Relaxed surfaces of P2In2Se3S5 (P2)

Miller indices refer to the conventional cell with roughly a = 5.6 Å, b = 9.2 Å, c = 11.3 Å, beta = 89.6°. A slab's termination, or an adsorbate's site, needn't be the most stable one. Unless it was free, the lattice is the bulk crystal's, which may come from another functional.

A (001) slab (4 In, 4 P, 10 S and 6 Se atoms), relaxed in r2SCAN+rVV10 with the first 8 atoms held:
24
Lattice="5.6292 0 0 0 9.1957 0 0 0 25.6401" pbc="T T F"
P 2.801 4.679 11.226
In 0.042 6.914 11.246
Se 1.325 3.58 12.419
S 3.898 5.767 12.557
Se 4.531 1.16 12.667
Se 1.506 8.034 13.039
P 0.022 0.009 14.162
In 2.837 2.422 14.162
S 4.664 1.178 7.111
S 1.523 8.145 7.286
P 0.248 9.169 8.29
In 3.257 1.495 9.075
S 4.385 8.16 9.436
S 1.009 1.194 9.838
S 1.748 5.744 9.833
S 4.185 3.555 10.191
Se 4.122 8.057 15.279
Se 1.12 1.17 15.678
S 1.877 5.757 15.806
Se 4.225 3.454 16.159
In 5.219 6.04 16.494
P 2.621 4.581 17.389
S 1.351 3.544 18.393
S 3.863 5.772 18.534

A (001) slab (8 In, 8 P, 20 S and 12 Se atoms), relaxed in r2SCAN+rVV10 with the first 20 atoms held:
48
Lattice="5.6292 0 0 0 18.3914 0 0 0 25.6449" pbc="T T F"
S 1.501 3.544 11.139
S 1.501 12.739 11.139
S 4.547 1.134 11.483
S 3.934 5.726 11.479
S 4.547 10.329 11.483
S 3.934 14.922 11.479
S 1.352 8.161 11.736
S 1.352 17.357 11.736
P 0.011 0.047 12.822
In 2.826 2.306 12.822
P 0.011 9.243 12.822
In 2.826 11.501 12.822
S 4.299 8.161 13.909
S 4.299 17.357 13.909
S 1.104 1.134 14.162
S 1.717 5.726 14.166
S 1.104 10.329 14.162
S 1.717 14.922 14.166
S 4.15 3.544 14.506
S 4.15 12.739 14.506
In 1.736 3.547 6.923
P 5.292 0.655 7.492
Se 4.279 17.196 8.094
Se 4.349 8.722 8.217
Se 5.439 10.811 8.335
Se 3.865 12.536 8.288
Se 1.455 0.993 8.534
Se 4.1 3.638 8.658
S 1.795 14.891 8.738
S 1.695 5.922 8.839
In 5.426 7.161 10.035
In 0 16.128 10.048
P 2.844 4.705 10.079
P 2.884 13.803 10.099
P 2.767 4.608 15.546
In 0.022 6.932 15.597
P 2.807 13.901 15.566
In 0.225 16.356 15.61
S 3.956 15.118 16.806
S 3.856 5.695 16.907
Se 1.551 12.834 16.987
Se 4.197 10.189 17.111
Se 0.212 1.615 17.309
Se 1.787 3.341 17.357
Se 1.302 17.918 17.428
Se 1.372 8 17.551
P 0.359 9.85 18.153
In 3.915 12.743 18.721

A (001) slab (4 In, 4 P, 10 S and 6 Se atoms), relaxed in r2SCAN+rVV10 with the first 8 atoms held:
24
Lattice="5.6292 0 0 0 9.1957 0 0 0 25.5351" pbc="T T F"
P 2.872 4.679 11.6
In 0.002 6.914 11.58
S 1.523 3.544 12.633
S 4.569 1.134 12.978
S 3.956 5.726 12.973
S 1.374 8.161 13.231
P 0.033 0.047 14.317
In 2.848 2.306 14.317
Se 4.673 1.108 7.024
Se 1.576 7.778 7.218
P 0.293 8.969 8.315
In 3.382 1.574 9.18
Se 4.278 7.983 9.581
Se 1.067 1.082 10.017
S 1.802 5.779 10.254
Se 4.418 3.597 10.431
S 4.275 8.178 15.399
S 1.093 1.156 15.674
S 1.815 5.74 15.724
S 4.101 3.563 16.131
In 5.205 6.108 16.485
P 2.597 4.551 17.287
Se 1.278 3.435 18.42
S 3.791 5.793 18.444

A (100) slab (8 In, 8 P, 20 S and 12 Se atoms), relaxed in r2SCAN+rVV10 with the first 16 atoms held:
48
Lattice="9.1957 0 0 0 11.3049 0 0 0 25.778" pbc="T T F"
P 0.009 0.011 11.493
In 6.914 2.926 11.467
P 0.047 5.663 11.493
In 6.914 8.4 11.518
Se 1.16 1.508 12.61
S 1.134 7.005 12.584
S 8.161 4.58 12.835
Se 3.58 9.575 12.799
S 3.544 3.982 12.986
Se 8.034 10.197 12.979
S 5.767 1.619 13.242
S 5.726 7.011 13.196
In 2.422 0.016 14.307
P 4.679 2.952 14.337
In 2.306 5.669 14.307
P 4.679 8.386 14.278
Se 3.652 9.524 7.041
S 3.539 3.852 7.285
S 5.994 1.579 7.444
S 5.911 6.919 7.467
P 4.835 8.195 8.409
P 4.826 2.721 8.455
In 3.189 10.834 9.167
In 3.133 5.201 9.281
S 5.766 9.673 9.614
S 5.676 4.249 9.69
S 3.493 7.485 9.892
Se 8.006 1.094 9.977
Se 3.577 1.809 10.119
S 8.144 6.713 10.132
Se 1.113 9.77 10.345
S 1.126 4.267 10.428
S 5.725 4.387 15.366
S 5.746 9.777 15.362
S 3.523 7.391 15.646
S 8.193 6.686 15.745
Se 8.037 1.019 15.794
Se 3.577 1.788 15.846
S 1.106 4.364 16.115
Se 1.232 9.954 16.268
In 7.693 3.381 16.516
In 7.781 8.904 16.578
P 0.185 5.884 17.292
P 0.153 0.265 17.5
S 1.305 7.076 18.294
S 8.126 4.744 18.489
Se 1.258 1.611 18.612
Se 8.032 10.239 18.74

A (101) slab (12 In, 12 P, 30 S and 18 Se atoms), relaxed in r2SCAN+rVV10 with the first 32 atoms held:
72
Lattice="9.1957 0 0 0 12.6191 0 0 0 29.6001" pbc="T T F"
P 0.047 2.558 11.626
In 2.422 8.867 11.626
S 5.767 6.958 11.864
S 3.544 0.387 12.213
S 8.161 0.989 12.344
Se 1.16 6.775 12.48
In 6.914 4.996 12.87
P 4.679 11.481 12.962
S 1.134 3.271 13.2
Se 8.034 9.281 13.317
S 5.726 3.003 13.752
Se 3.58 9.757 13.754
In 2.306 1.307 14.147
P 0.009 7.616 14.147
Se 3.58 5.476 14.54
S 5.726 12.23 14.543
Se 8.034 5.952 14.978
S 1.134 11.962 15.094
P 4.679 3.752 15.333
In 6.914 10.237 15.425
Se 1.16 8.458 15.815
S 8.161 1.625 15.951
S 3.544 2.227 16.082
S 5.767 8.275 16.43
P 0.047 0.056 16.669
In 2.422 6.366 16.669
S 5.767 4.457 16.907
S 3.544 10.505 17.256
S 8.161 11.106 17.387
Se 1.16 4.274 17.523
In 6.914 2.495 17.913
P 4.679 8.98 18.005
S 3.342 2.7 7.234
Se 0.55 8.846 7.228
S 0.488 5.02 7.491
Se 3.986 11.934 8.078
Se 8.01 11.768 8.176
P 4.322 1.319 8.28
In 8.39 6.809 8.456
S 6.002 5.629 8.609
In 2.045 4.054 9.034
P 9.088 9.992 8.972
Se 3.66 8.05 9.438
S 5.675 2.119 9.518
S 1.168 1.908 10.05
P 4.829 6.32 10.125
Se 7.798 8.623 10.155
In 6.959 0.083 10.337
Se 1.372 10.918 10.36
S 3.594 4.799 10.819
S 8.114 4.098 10.881
S 5.742 10.776 11.367
S 1.116 0.771 18.252
Se 8.175 6.727 18.63
Se 3.512 7.286 18.835
S 5.955 0.547 19.185
In 2.358 11.467 19.241
Se 3.38 2.832 19.261
P 0.191 5.015 19.396
S 5.743 9.636 19.616
Se 8.107 3.372 20.1
S 1.105 9.431 20.112
P 4.579 1.41 20.468
In 6.616 7.44 20.558
In 3.959 4.521 21.095
Se 1.45 5.702 21.085
S 3.492 12.433 21.207
P 8.937 10.255 21.322
S 8.744 12.13 21.55
S 5.221 2.438 22.097
S 5.278 6.249 22.155
S 7.901 8.909 22.342

A (12-2) slab (16 In, 16 P, 40 S and 24 Se atoms), relaxed in r2SCAN+rVV10 with the first 29 atoms held:
96
Lattice="14.5366 0 0 5.8001 13.3687 0 0 0 26.4855" pbc="T T F"
In 5.104 0.921 12.339
P 11.64 7.607 12.341
In 5.847 11.019 12.285
P 16.747 11.081 12.345
P 1.496 0.938 12.365
P 6.624 4.192 12.43
In 10.176 4.201 12.407
In 15.346 7.654 12.415
S 1.336 2.889 12.947
Se 11.501 9.725 12.896
S 16.569 13.041 12.878
S 14.31 0.025 12.954
S 4.862 3.304 12.959
S 6.463 6.138 13.019
Se 9.75 6.675 12.967
Se 14.908 10.117 13.052
Se 7.689 9.472 13.193
S 18.284 10.035 13.181
S 8.83 13.254 13.207
S 8.126 3.098 13.269
Se 2.713 6.148 13.296
Se 13.236 6.441 13.293
S 12.713 12.931 13.34
S 12.027 2.858 13.371
In 16.023 12.92 15.296
P 11.672 2.839 15.377
In 15.281 2.822 15.35
P 7.28 9.508 15.352
P 12.387 12.982 15.357
Se 3.171 5.644 7.427
Se 12.332 2.128 7.588
S 8.046 9.165 7.622
S 13.229 12.451 7.698
Se 14.395 4.843 9.014
S 10.156 11.609 9.106
P 16.436 5.65 9.234
In 14.345 2.292 9.446
In 5.005 5.779 9.446
Se 4.896 8.377 9.414
In 10.008 9.141 9.378
P 6.956 9.165 9.355
P 12.032 12.389 9.362
P 11.265 2.265 9.518
S 9.343 1.563 9.61
In 15.042 12.466 9.562
Se 16.056 7.774 9.841
S 5.853 0.981 9.936
S 6.643 11.141 9.896
S 10.976 4.255 9.999
Se 12.037 7.668 10.124
Se 7.06 4.344 10.233
S 1.811 1.014 10.317
S 17.02 11.108 10.285
Se 3.083 4.531 10.705
S 8.122 8.098 10.652
S 13.14 11.374 10.741
S 12.513 1.309 10.817
In 5.821 6.129 15.471
P 16.777 6.122 15.466
In 10.938 9.571 15.466
S 6.487 1.581 15.964
S 9.928 1.946 15.953
S 11.587 4.794 16.026
S 15.002 5.227 15.959
Se 5.357 8.613 15.97
Se 7.208 11.638 16.011
S 16.669 8.071 16.134
Se 10.51 12.057 16.054
S 13.192 1.779 16.236
S 13.907 11.938 16.223
S 3.736 5.035 16.344
Se 8.829 8.374 16.428
S 7.51 4.648 16.549
Se 12.652 7.941 16.523
Se 17.653 11.337 16.544
S 2.386 1.401 16.573
In 4.849 1.698 17.796
In 9.949 4.901 17.841
In 15.021 8.266 17.961
In 5.571 11.756 17.988
P 1.913 1.533 18.693
P 7.028 4.648 18.653
P 12.105 7.867 18.787
P 17.064 11.437 18.796
S 5.216 3.775 19.062
S 10.279 6.977 19.122
Se 14.484 0.63 19.214
S 8.59 3.371 19.208
Se 15.101 10.488 19.228
S 3.479 0.284 19.29
S 1.901 3.362 19.316
S 13.695 6.621 19.288
S 7.016 6.441 19.38
Se 18.758 10.093 19.436
Se 11.185 0.018 19.545
S 12.033 9.634 19.584

A (100) slab (8 In, 8 P, 20 S and 12 Se atoms), relaxed in r2SCAN+rVV10 with the first 16 atoms held:
48
Lattice="9.1957 0 0 0 11.3049 0 0 0 25.6347" pbc="T T F"
P 0.009 0.011 11.493
In 6.914 2.926 11.467
P 0.047 5.663 11.493
In 6.914 8.4 11.518
Se 1.16 1.508 12.61
S 1.134 7.005 12.584
S 8.161 4.58 12.835
Se 3.58 9.575 12.799
S 3.544 3.982 12.986
Se 8.034 10.197 12.979
S 5.767 1.619 13.242
S 5.726 7.011 13.196
In 2.422 0.016 14.307
P 4.679 2.952 14.337
In 2.306 5.669 14.307
P 4.679 8.386 14.278
Se 4.432 9.151 6.535
S 5.537 1.439 7.286
S 3.293 3.786 7.442
S 6.234 6.539 7.54
Se 1.016 10.491 8.05
In 3.62 11.037 8.071
P 5.245 8.028 8.249
P 4.564 2.618 8.573
In 3.122 5.331 9.33
S 6.151 9.547 9.398
S 5.606 4.101 9.653
S 3.694 7.615 9.678
Se 8.035 1.125 9.979
Se 3.592 1.367 10.109
S 8.132 6.658 10.139
Se 1.145 9.77 10.237
S 1.184 4.282 10.463
Se 8.43 1.39 15.259
S 7.988 6.632 15.384
S 5.694 9.756 15.418
S 5.742 4.236 15.523
S 3.546 7.368 15.628
Se 3.546 1.784 15.8
S 1.272 4.692 16.405
In 7.842 8.831 16.462
Se 1.706 10.536 16.785
P 8.768 11.191 16.821
In 7.312 2.85 17.025
P 8.985 5.979 17.057
S 0.222 7.635 18.161
S 7.885 4.842 18.374
Se 7.917 0.788 18.672

A (001) slab (8 In, 8 P, 20 S and 12 Se atoms), relaxed in r2SCAN+rVV10 with the first 28 atoms held:
48
Lattice="5.6292 0 0 0 9.1957 0 0 0 36.945" pbc="T T F"
Se 1.325 3.58 12.419
S 3.898 5.767 12.557
Se 4.531 1.16 12.667
Se 1.506 8.034 13.039
P 0.022 0.009 14.162
In 2.837 2.422 14.162
Se 4.167 8.034 15.284
Se 1.142 1.16 15.656
S 1.775 5.767 15.766
Se 4.348 3.58 15.905
P 2.872 4.679 17.097
In 0.002 6.914 17.077
S 1.523 3.544 18.13
S 4.569 1.134 18.475
S 3.956 5.726 18.47
S 1.374 8.161 18.728
P 0.033 0.047 19.814
In 2.848 2.306 19.814
S 4.321 8.161 20.9
S 1.126 1.134 21.153
S 1.739 5.726 21.158
S 4.172 3.544 21.498
P 2.823 4.679 22.531
In 0.064 6.914 22.551
Se 1.347 3.58 23.724
S 3.92 5.767 23.862
Se 4.553 1.16 23.972
Se 1.528 8.034 24.344
S 4.667 1.214 7.083
S 1.523 8.174 7.251
P 0.247 -0.001 8.256
In 3.247 1.507 9.041
S 4.375 8.181 9.388
S 1.006 1.197 9.819
S 1.742 5.735 9.816
S 4.191 3.552 10.171
P 2.806 4.666 11.203
In 0.024 6.951 11.198
In 2.877 2.461 25.507
P 0.043 9.194 25.486
Se 4.143 8.047 26.599
Se 1.156 1.16 26.997
S 1.911 5.754 27.132
Se 4.265 3.459 27.511
In 5.255 6.048 27.826
P 2.654 4.596 28.728
S 1.382 3.568 29.737
S 3.894 5.794 29.868

A (100) slab (12 In, 12 P, 30 S and 18 Se atoms), relaxed in r2SCAN+rVV10 with the first 32 atoms held:
72
Lattice="9.1957 0 0 0 11.3049 0 0 0 31.4072" pbc="T T F"
Se 1.16 1.508 12.61
S 1.134 7.005 12.584
S 8.161 4.58 12.835
Se 3.58 9.575 12.799
S 3.544 3.982 12.986
Se 8.034 10.197 12.979
S 5.767 1.619 13.242
S 5.726 7.011 13.196
In 2.422 0.016 14.307
P 4.679 2.952 14.337
In 2.306 5.669 14.307
P 4.679 8.386 14.278
S 5.726 4.327 15.418
S 5.767 9.719 15.372
Se 8.034 1.141 15.636
S 3.544 7.355 15.628
Se 3.58 1.762 15.815
S 8.161 6.758 15.779
S 1.134 4.333 16.031
Se 1.16 9.83 16.005
P 0.009 0.022 17.122
In 6.914 2.937 17.096
P 0.047 5.674 17.122
In 6.914 8.411 17.147
Se 1.16 1.519 18.239
S 1.134 7.016 18.213
Se 3.58 9.586 18.428
S 8.161 4.59 18.465
S 3.544 3.993 18.616
Se 8.034 10.208 18.608
S 5.726 7.022 18.825
S 5.767 1.63 18.871
Se 3.61 9.54 6.999
S 3.517 3.869 7.256
S 5.977 1.599 7.412
S 5.885 6.939 7.424
P 4.807 2.739 8.423
P 4.805 8.215 8.36
In 3.159 10.856 9.128
In 3.115 5.219 9.253
S 5.74 9.707 9.548
S 5.659 4.271 9.655
Se 8.011 1.111 9.95
S 3.486 7.504 9.863
Se 3.568 1.824 10.093
S 8.145 6.73 10.125
Se 1.112 9.773 10.329
S 1.129 4.273 10.418
In 6.882 2.938 11.425
P 0.01 0.02 11.466
P 0.051 5.669 11.482
In 6.852 8.444 11.453
P 4.695 8.4 19.927
In 2.378 0.006 19.997
P 4.689 2.964 19.979
In 2.272 5.663 19.982
S 5.737 4.398 21.004
S 5.76 9.791 21.007
S 3.537 7.391 21.291
Se 8.042 1.013 21.448
S 8.192 6.687 21.404
Se 3.59 1.791 21.491
S 1.092 4.354 21.786
Se 1.221 9.939 21.951
In 7.681 3.374 22.171
In 7.764 8.899 22.247
P 0.169 5.879 22.959
P 0.137 0.261 23.169
S 1.293 7.064 23.965
S 8.103 4.738 24.148
Se 1.244 1.609 24.277
Se 8.011 10.239 24.408
